Relaxed structures: P-4m2 InGaP2(112) [zincblende (110)] on Pnma LaFeO3(100)

1 cell of InGaP2(112) on 1 of LaFeO3(100), with [1-10] along [001]; the film is strained by −1.8% and −2.5% in the plane and +1.5% along its normal. The learned potential PET-MAD placed the film on the substrate, for up to three pairs of terminations. DFT then relaxed up to 6 Å on each side of the interface, with the rest of the substrate held and the rest of the film rigid, and the same atoms of each slab alone.

The interface (14 Fe, 11 Ga, 11 In, 14 La, 42 O and 22 P atoms), relaxed in r2SCAN+rVV10:
114
Lattice="5.5332 0 0 0 7.8196 0 0 0 56" pbc="T T F"
O 3.807 0.089 7.54
O 3.803 3.819 7.54
O 0.402 1.957 8.411
La 2.934 5.866 8.37
Fe 5.383 0.086 8.585
La 2.817 1.957 8.593
Fe 5.381 3.827 8.584
O 5.338 5.861 8.577
O 1.54 4.141 9.61
O 1.538 7.588 9.607
O 4.352 0.262 10.179
O 4.351 3.643 10.177
La 0.08 5.864 11.06
Fe 2.748 0.021 11.24
O 2.384 1.955 11.203
Fe 2.749 3.89 11.241
O 3.104 5.865 11.228
La 5.513 1.955 11.444
O 1.223 4.206 12.463
O 1.223 7.522 12.464
O 3.972 0.311 12.804
O 3.972 3.599 12.804
La 2.731 5.865 13.842
O 0.413 1.955 13.93
Fe 0 0 14.008
Fe 0 3.91 14.008
O 5.12 5.865 14.086
La 2.802 1.955 14.174
O 1.561 4.221 15.211
O 1.561 7.508 15.211
O 4.328 0.311 15.576
O 4.328 3.599 15.576
La 0.035 5.865 16.614
O 2.353 1.955 16.702
Fe 2.767 0 16.78
Fe 2.767 3.91 16.78
La 5.498 1.955 16.946
O 3.18 5.865 16.858
O 1.206 4.221 17.983
O 1.206 7.508 17.983
O 3.972 0.311 18.348
O 3.972 3.599 18.348
La 2.731 5.865 19.386
O 0.413 1.955 19.474
Fe 0 0 19.552
Fe 0 3.91 19.552
O 5.12 5.865 19.629
La 2.802 1.955 19.717
O 1.561 4.221 20.755
O 1.561 7.508 20.755
O 4.329 0.267 21.147
O 4.327 3.639 21.144
La 0.013 5.867 22.133
O 2.422 1.951 22.207
La 0.011 1.954 22.399
Fe 2.772 3.921 22.356
O 3.125 5.865 22.424
Fe 2.77 7.807 22.359
O 1.113 4.124 23.381
O 1.134 7.594 23.428
O 3.768 0.253 24.098
O 3.765 3.657 24.091
O 0.251 1.957 24.763
O 5.14 5.857 24.778
Fe 5.527 3.957 24.912
Fe 5.507 7.769 24.936
La 2.689 5.868 25.049
La 2.562 1.958 25.334
O 1.497 4.061 26.151
O 1.381 7.677 26.264
P 4.561 1.888 27.64
P 4.288 6.01 27.756
Ga 0.342 7.752 27.917
In 0.297 4.046 27.992
In 3.225 1.997 29.774
Ga 3.192 5.923 29.836
P 1.771 7.781 29.774
P 1.786 4.045 29.976
P 4.534 5.857 31.79
In 0.417 0.088 31.885
Ga 0.394 3.973 31.896
P 4.5 2.113 31.956
P 1.756 3.919 33.827
Ga 3.168 2.05 33.916
In 3.185 5.958 33.918
P 1.757 0.18 34.006
P 4.522 1.989 35.862
Ga 0.402 0.121 35.95
In 0.418 4.029 35.953
P 4.524 6.07 36.041
P 1.756 0.06 37.897
In 3.185 2.099 37.988
Ga 3.168 6.011 37.986
P 1.757 4.141 38.076
P 4.522 5.95 39.932
In 0.418 0.17 40.023
Ga 0.402 4.082 40.021
P 4.524 2.211 40.111
P 1.756 4.021 41.967
P 1.757 0.282 42.146
Ga 3.168 2.152 42.056
In 3.185 6.06 42.058
P 4.476 2.092 44.031
Ga 0.373 0.231 44.058
In 0.406 4.111 44.064
P 4.514 6.16 44.192
P 1.763 0.158 45.993
In 3.194 2.197 46.248
P 1.742 4.233 46.199
Ga 3.159 6.104 46.165
Ga 5.52 4.2 47.725
In 0.046 0.204 47.782
P 4.227 6.016 48.297
P 4.461 2.303 48.48

The strained slab of P-4m2 InGaP2(112) [zincblende (110)] alone (11 Ga, 11 In and 22 P atoms), relaxed in r2SCAN+rVV10:
44
Lattice="5.5332 0 0 0 7.8196 0 0 0 34.56" pbc="T T F"
P 4.466 1.889 6.775
P 4.222 6.024 6.96
In 0.036 4.002 7.463
Ga 5.526 0.007 7.558
In 3.2 2.013 8.999
Ga 3.171 5.912 9.093
P 1.756 7.788 9.073
P 1.758 4.046 9.26
P 4.516 5.861 11.072
In 0.401 0.097 11.201
P 4.471 2.117 11.223
Ga 0.379 3.973 11.201
P 1.754 3.922 13.12
Ga 3.167 2.053 13.209
In 3.183 5.961 13.211
P 1.755 0.183 13.299
Ga 0.4 0.124 15.244
P 4.521 1.992 15.155
In 0.416 4.032 15.246
P 4.522 6.073 15.334
P 1.754 0.063 17.19
In 3.183 2.102 17.281
Ga 3.167 6.014 17.279
P 1.755 4.144 17.369
P 4.521 5.953 19.225
In 0.416 0.173 19.316
Ga 0.4 4.085 19.314
P 4.522 2.214 19.404
Ga 3.167 2.155 21.349
P 1.754 4.024 21.26
P 1.755 0.285 21.439
In 3.183 6.063 21.351
P 4.474 2.095 23.325
Ga 0.372 0.234 23.351
In 0.404 4.114 23.357
P 4.512 6.163 23.485
P 1.762 0.161 25.286
In 3.193 2.2 25.541
P 1.74 4.236 25.492
Ga 3.157 6.107 25.458
Ga 5.519 4.203 27.019
In 0.045 0.207 27.076
P 4.226 6.019 27.591
P 4.46 2.306 27.774

The interface (14 Fe, 11 Ga, 11 In, 14 La, 42 O and 22 P atoms), relaxed in r2SCAN+rVV10:
114
Lattice="5.5332 0 0 0 7.8196 0 0 0 56" pbc="T T F"
O 3.826 0.021 7.637
O 2.05 3.878 7.58
Fe 0.411 3.865 8.527
O 5.289 5.624 8.527
Fe 5.365 0.057 8.648
O 0.181 1.993 8.572
La 2.92 5.769 8.606
La 2.816 1.887 8.69
O 1.488 7.561 9.524
O 4.061 3.632 10.039
O 1.283 4.092 10.169
O 4.355 0.176 10.283
La 0.024 5.834 11.221
O 2.352 1.876 11.296
Fe 2.776 0.005 11.418
La 5.479 2.037 11.44
Fe 2.728 3.854 11.393
O 3.069 5.876 11.352
O 1.2 7.496 12.545
O 1.254 4.212 12.688
O 3.972 0.311 12.918
O 3.972 3.599 12.918
O 0.413 1.955 14.044
La 2.731 5.865 13.956
Fe 0 0 14.121
Fe 0 3.91 14.121
O 5.12 5.865 14.199
La 2.802 1.955 14.287
O 1.561 4.221 15.325
O 1.561 7.508 15.325
O 4.328 0.311 15.69
O 4.328 3.599 15.69
La 0.035 5.865 16.727
O 2.353 1.955 16.815
Fe 2.767 0 16.893
Fe 2.767 3.91 16.893
O 3.18 5.865 16.971
La 5.498 1.955 17.059
O 1.206 4.221 18.097
O 1.206 7.508 18.097
O 3.972 0.311 18.462
O 3.972 3.599 18.462
La 2.731 5.865 19.499
O 0.413 1.955 19.587
Fe 0 0 19.665
Fe 0 3.91 19.665
O 5.12 5.865 19.743
La 2.802 1.955 19.831
O 1.561 4.221 20.869
O 1.561 7.508 20.869
O 4.328 3.628 21.228
O 4.332 0.297 21.262
O 2.364 1.978 22.326
La 0.03 5.868 22.29
Fe 2.738 0.029 22.429
Fe 2.781 3.934 22.439
O 3.169 5.895 22.505
La 5.493 1.955 22.562
O 1.118 7.593 23.53
O 1.329 4.234 23.774
O 3.953 3.561 23.986
O 3.813 0.327 24.16
O 0.351 2.029 24.961
La 2.705 5.998 25.011
Fe 5.466 3.977 25.116
O 5.135 5.853 25.083
Fe 5.508 0.071 25.162
La 2.643 2.05 25.339
O 1.508 7.55 26.325
O 3.152 4.352 26.733
P 4.353 1.162 27.609
Ga 0.169 3.096 27.807
In 0.121 6.855 27.867
P 4.111 4.776 27.973
In 2.967 1.038 29.715
P 1.508 3.073 29.742
Ga 2.839 4.97 29.946
P 1.46 6.847 29.976
P 4.266 5.031 31.808
P 4.187 0.965 31.94
In 0.137 2.964 31.86
Ga 0.087 6.944 31.902
P 1.459 6.975 33.823
Ga 2.872 1.024 33.912
In 2.888 4.935 33.914
P 1.46 2.894 34.002
P 4.226 1.084 35.858
Ga 0.105 2.953 35.947
In 0.121 6.864 35.949
P 4.227 4.823 36.037
P 1.459 3.014 37.893
In 2.888 0.974 37.984
Ga 2.872 4.882 37.982
P 1.46 6.753 38.072
P 4.226 4.943 39.928
In 0.121 2.904 40.019
Ga 0.105 6.812 40.017
P 4.227 0.863 40.108
P 1.459 6.872 41.963
Ga 2.872 0.921 42.052
P 1.46 2.792 42.142
In 2.888 4.833 42.054
P 4.179 0.982 44.028
Ga 0.077 2.842 44.055
In 0.109 6.782 44.06
P 4.217 4.733 44.189
P 1.467 2.915 45.989
In 2.898 0.876 46.245
Ga 2.862 4.79 46.161
P 1.446 6.66 46.196
Ga 5.224 6.693 47.722
In 5.283 2.869 47.779
P 3.931 4.878 48.294
P 4.165 0.771 48.477
